Relaxed crystal structures

SmPt2Si2 (P4/nmm), relaxed in r2SCAN:
{"group": "P4/nmm", "origin": 2, "cell": {"a": 4.217, "c": 9.832}, "sites": [["Sm", "2c", 0.25, 0.25, 0.2544], ["Pt", "2a", 0.75, 0.25, 0], ["Pt", "2c", 0.25, 0.25, 0.6223], ["Si", "2b", 0.75, 0.25, 0.5], ["Si", "2c", 0.25, 0.25, 0.8677]]}

LaPt2Ge2 (P4/nmm), relaxed in r2SCAN:
{"group": "P4/nmm", "origin": 2, "cell": {"a": 4.423, "c": 9.95}, "sites": [["La", "2c", 0.25, 0.25, 0.2547], ["Pt", "2a", 0.75, 0.25, 0], ["Pt", "2c", 0.25, 0.25, 0.6208], ["Ge", "2b", 0.75, 0.25, 0.5], ["Ge", "2c", 0.25, 0.25, 0.8718]]}

LaPtCuSn2 (P4/nmm), relaxed in r2SCAN:
{"group": "P4/nmm", "origin": 2, "cell": {"a": 4.522, "c": 10.839}, "sites": [["La", "2c", 0.25, 0.25, 0.2395], ["Cu", "2a", 0.75, 0.25, 0], ["Pt", "2c", 0.25, 0.25, 0.633], ["Sn", "2b", 0.75, 0.25, 0.5], ["Sn", "2c", 0.25, 0.25, 0.8769]]}

LaPtCuPb2 (P4/nmm), relaxed in r2SCAN:
{"group": "P4/nmm", "origin": 2, "cell": {"a": 4.573, "c": 11.341}, "sites": [["La", "2c", 0.25, 0.25, 0.2402], ["Cu", "2a", 0.75, 0.25, 0], ["Pt", "2c", 0.25, 0.25, 0.6437], ["Pb", "2b", 0.75, 0.25, 0.5], ["Pb", "2c", 0.25, 0.25, 0.8803]]}

LaPtAgSn2 (P4/nmm), relaxed in PBEsol:
{"group": "P4/nmm", "origin": 2, "cell": {"a": 4.562, "c": 11.013}, "sites": [["La", "2c", 0.25, 0.25, 0.2542], ["Ag", "2a", 0.75, 0.25, 0], ["Pt", "2c", 0.25, 0.25, 0.6242], ["Sn", "2b", 0.75, 0.25, 0.5], ["Sn", "2c", 0.25, 0.25, 0.8599]]}

LaPtAgSn2 (P4/nmm), relaxed in r2SCAN:
{"group": "P4/nmm", "origin": 2, "cell": {"a": 4.601, "c": 11.129}, "sites": [["La", "2c", 0.25, 0.25, 0.2545], ["Ag", "2a", 0.75, 0.25, 0], ["Pt", "2c", 0.25, 0.25, 0.6225], ["Sn", "2b", 0.75, 0.25, 0.5], ["Sn", "2c", 0.25, 0.25, 0.858]]}

SmPtAgSn2 (P4/nmm), relaxed in r2SCAN:
{"group": "P4/nmm", "origin": 2, "cell": {"a": 4.458, "c": 11.422}, "sites": [["Sm", "2c", 0.25, 0.25, 0.2542], ["Ag", "2a", 0.75, 0.25, 0], ["Pt", "2c", 0.25, 0.25, 0.6287], ["Sn", "2b", 0.75, 0.25, 0.5], ["Sn", "2c", 0.25, 0.25, 0.8555]]}

LaPtAgPbSn (P4/nmm), relaxed in PBEsol:
{"group": "P4/nmm", "origin": 2, "cell": {"a": 4.591, "c": 11.252}, "sites": [["La", "2c", 0.25, 0.25, 0.2614], ["Ag", "2a", 0.75, 0.25, 0], ["Pt", "2c", 0.25, 0.25, 0.6177], ["Sn", "2b", 0.75, 0.25, 0.5], ["Pb", "2c", 0.25, 0.25, 0.8556]]}

LaPtInSn2 (P4/nmm), relaxed in PBEsol:
{"group": "P4/nmm", "origin": 2, "cell": {"a": 4.759, "c": 10.992}, "sites": [["La", "2c", 0.25, 0.25, 0.2772], ["In", "2a", 0.75, 0.25, 0], ["Pt", "2c", 0.25, 0.25, 0.6106], ["Sn", "2b", 0.75, 0.25, 0.5], ["Sn", "2c", 0.25, 0.25, 0.8436]]}

LaPtInSn2 (P4/nmm), relaxed in r2SCAN:
{"group": "P4/nmm", "origin": 2, "cell": {"a": 4.795, "c": 11.11}, "sites": [["La", "2c", 0.25, 0.25, 0.2795], ["In", "2a", 0.75, 0.25, 0], ["Pt", "2c", 0.25, 0.25, 0.6106], ["Sn", "2b", 0.75, 0.25, 0.5], ["Sn", "2c", 0.25, 0.25, 0.8436]]}

AcPtInSn2 (P4/nmm), relaxed in r2SCAN:
{"group": "P4/nmm", "origin": 2, "cell": {"a": 4.845, "c": 11.217}, "sites": [["Ac", "2c", 0.25, 0.25, 0.2756], ["In", "2a", 0.75, 0.25, 0], ["Pt", "2c", 0.25, 0.25, 0.6115], ["Sn", "2b", 0.75, 0.25, 0.5], ["Sn", "2c", 0.25, 0.25, 0.8452]]}

AcPtInSn2 (Imm2), relaxed in r2SCAN:
{"group": "Imm2", "cell": {"a": 4.912, "b": 4.793, "c": 11.165}, "sites": [["Ac", "2a", 0, 0, 0.01], ["Pt", "2a", 0, 0, 0.6653], ["Sn", "2a", 0, 0, 0.4322], ["In", "2b", 0, 0.5, 0.2648], ["Sn", "2b", 0, 0.5, 0.7673]]}

AcPtInSn2 (P4mm), relaxed in r2SCAN:
{"group": "P4mm", "cell": {"a": 4.836, "c": 11.253}, "sites": [["Ac", "1a", 0, 0, 0.003], ["Ac", "1b", 0.5, 0.5, 0.5045], ["Pt", "1a", 0, 0, 0.6628], ["Pt", "1b", 0.5, 0.5, 0.1569], ["Sn", "1a", 0, 0, 0.4286], ["Sn", "1b", 0.5, 0.5, 0.9275], ["In", "2c", 0.5, 0, 0.259], ["Sn", "2c", 0.5, 0, 0.7619]]}
